Relaxed surfaces of TiMgPt2 (Pmmn)

Miller indices refer to the conventional cell with roughly a = 5.7 Å, b = 4.6 Å, c = 4.7 Å. A slab's termination, or an adsorbate's site, needn't be the most stable one. Unless it was free, the lattice is the bulk crystal's, which may come from another functional.

A (001) slab (4 Mg, 8 Pt and 4 Ti atoms), relaxed in RPBE:
16
Lattice="4.6819 0 0 0 5.8176 0 0 0 22.2903" pbc="T T F"
Mg 0 2.909 7.345
Pt 2.341 1.448 7.521
Pt 2.341 4.37 7.521
Ti 0 0 7.985
Ti 2.341 2.909 9.657
Mg 2.341 0 9.837
Pt 0 1.468 10.156
Pt 0 4.349 10.156
Pt 2.341 1.44 12.134
Pt 2.341 4.377 12.134
Mg 0 2.909 12.453
Ti 0 0 12.633
Ti 2.341 2.909 14.305
Pt 0 1.461 14.77
Pt 0 4.357 14.77
Mg 2.341 0 14.946

A (001) slab with H added as an adsorbate (1 H, 8 Mg, 16 Pt and 8 Ti atoms), relaxed in RPBE with the first 16 atoms held:
33
Lattice="4.6819 5.8176 0 -4.6819 5.8176 0 0 0 22.2903" pbc="T T F"
Mg 0 2.909 6.095
Mg 0 8.726 6.095
Pt -2.341 4.37 6.271
Pt 2.341 4.37 6.271
Pt -2.341 7.265 6.271
Pt 2.341 7.265 6.271
Ti 0 0 6.735
Ti 0 5.818 6.735
Ti -2.341 2.909 8.407
Ti 2.341 2.909 8.407
Mg -2.341 5.818 8.587
Mg 2.341 5.818 8.587
Pt 0 1.468 8.906
Pt 0 4.349 8.906
Pt 0 7.286 8.906
Pt 0 10.167 8.906
Pt 2.303 4.357 10.839
Pt -2.371 4.373 10.914
Pt -2.376 7.248 10.912
Pt 2.297 7.247 10.9
Mg -0.069 2.909 11.214
Mg -0.047 8.726 11.191
Ti 4.641 5.813 11.343
Ti 0.006 5.804 11.374
Ti 2.236 2.997 13.051
Ti 2.239 8.766 13.117
Pt -0.081 1.46 13.489
Pt -0.074 7.331 13.476
Pt -0.115 10.205 13.489
Pt -0.044 4.343 13.593
Mg -2.421 5.869 13.659
Mg 2.244 5.858 13.681
H -1.609 4.133 14.47

A (001) slab with H added as an adsorbate (1 H, 8 Mg, 16 Pt and 8 Ti atoms), relaxed in RPBE with the first 16 atoms held:
33
Lattice="4.6819 5.8176 0 -4.6819 5.8176 0 0 0 22.2903" pbc="T T F"
Mg 0 2.909 6.095
Mg 0 8.726 6.095
Pt -2.341 4.37 6.271
Pt 2.341 4.37 6.271
Pt -2.341 7.265 6.271
Pt 2.341 7.265 6.271
Ti 0 0 6.735
Ti 0 5.818 6.735
Ti -2.341 2.909 8.407
Ti 2.341 2.909 8.407
Mg -2.341 5.818 8.587
Mg 2.341 5.818 8.587
Pt 0 1.468 8.906
Pt 0 4.349 8.906
Pt 0 7.286 8.906
Pt 0 10.167 8.906
Pt -2.375 4.38 10.896
Pt 2.299 4.371 10.881
Pt -2.383 7.264 10.881
Pt 2.307 7.255 10.896
Mg -0.061 2.909 11.218
Mg -0.046 8.726 11.193
Ti -0.02 5.822 11.361
Ti 4.661 5.813 11.361
Ti 2.272 2.909 13.05
Ti 2.238 8.726 13.097
Pt -0.094 1.448 13.548
Pt -0.094 4.369 13.548
Pt -0.096 7.284 13.505
Pt -0.096 10.169 13.505
Mg -2.438 5.822 13.705
Mg 2.244 5.813 13.705
H -0.898 2.909 14.456

A (001) slab with H added as an adsorbate (1 H, 8 Mg, 16 Pt and 8 Ti atoms), relaxed in RPBE with the first 16 atoms held:
33
Lattice="4.6819 5.8176 0 -4.6819 5.8176 0 0 0 22.2903" pbc="T T F"
Mg 0 2.909 6.095
Mg 0 8.726 6.095
Pt -2.341 4.37 6.271
Pt 2.341 4.37 6.271
Pt -2.341 7.265 6.271
Pt 2.341 7.265 6.271
Ti 0 0 6.735
Ti 0 5.818 6.735
Ti -2.341 2.909 8.407
Ti 2.341 2.909 8.407
Mg -2.341 5.818 8.587
Mg 2.341 5.818 8.587
Pt 0 1.468 8.906
Pt 0 4.349 8.906
Pt 0 7.286 8.906
Pt 0 10.167 8.906
Pt 2.341 7.273 10.829
Pt -2.341 4.385 10.917
Pt 2.341 4.385 10.89
Pt -2.341 7.254 10.938
Mg 0.018 2.908 11.201
Mg -0.018 8.725 11.201
Ti 0.039 5.83 11.348
Ti 4.643 5.83 11.348
Ti 2.341 8.626 13.045
Ti -2.341 8.677 13.16
Pt -0.069 1.448 13.52
Pt 0.003 4.328 13.469
Pt 0.069 7.266 13.52
Pt -0.003 10.146 13.469
Mg -2.341 5.758 13.65
Mg 2.341 5.76 13.717
H -2.341 7.469 14.555

A (001) slab with H added as an adsorbate (1 H, 8 Mg, 16 Pt and 8 Ti atoms), relaxed in RPBE with the first 16 atoms held:
33
Lattice="4.6819 5.8176 0 -4.6819 5.8176 0 0 0 22.2903" pbc="T T F"
Mg 0 2.909 6.095
Mg 0 8.726 6.095
Pt -2.341 4.37 6.271
Pt 2.341 4.37 6.271
Pt -2.341 7.265 6.271
Pt 2.341 7.265 6.271
Ti 0 0 6.735
Ti 0 5.818 6.735
Ti -2.341 2.909 8.407
Ti 2.341 2.909 8.407
Mg -2.341 5.818 8.587
Mg 2.341 5.818 8.587
Pt 0 1.468 8.906
Pt 0 4.349 8.906
Pt 0 7.286 8.906
Pt 0 10.167 8.906
Pt -2.341 4.374 10.883
Pt 2.341 4.386 10.888
Pt -2.341 7.249 10.888
Pt 2.341 7.261 10.883
Mg 0.024 2.909 11.195
Mg -0.024 8.726 11.195
Ti 0 0 11.343
Ti 0 5.818 11.343
Ti -2.341 2.909 13.044
Ti 2.341 2.909 13.189
Pt -0.014 1.449 13.463
Pt -0.014 4.369 13.463
Pt 0.014 7.266 13.463
Pt 0.014 10.187 13.463
Mg -2.341 5.834 13.803
Mg 2.341 5.801 13.803
H 2.341 2.909 14.968
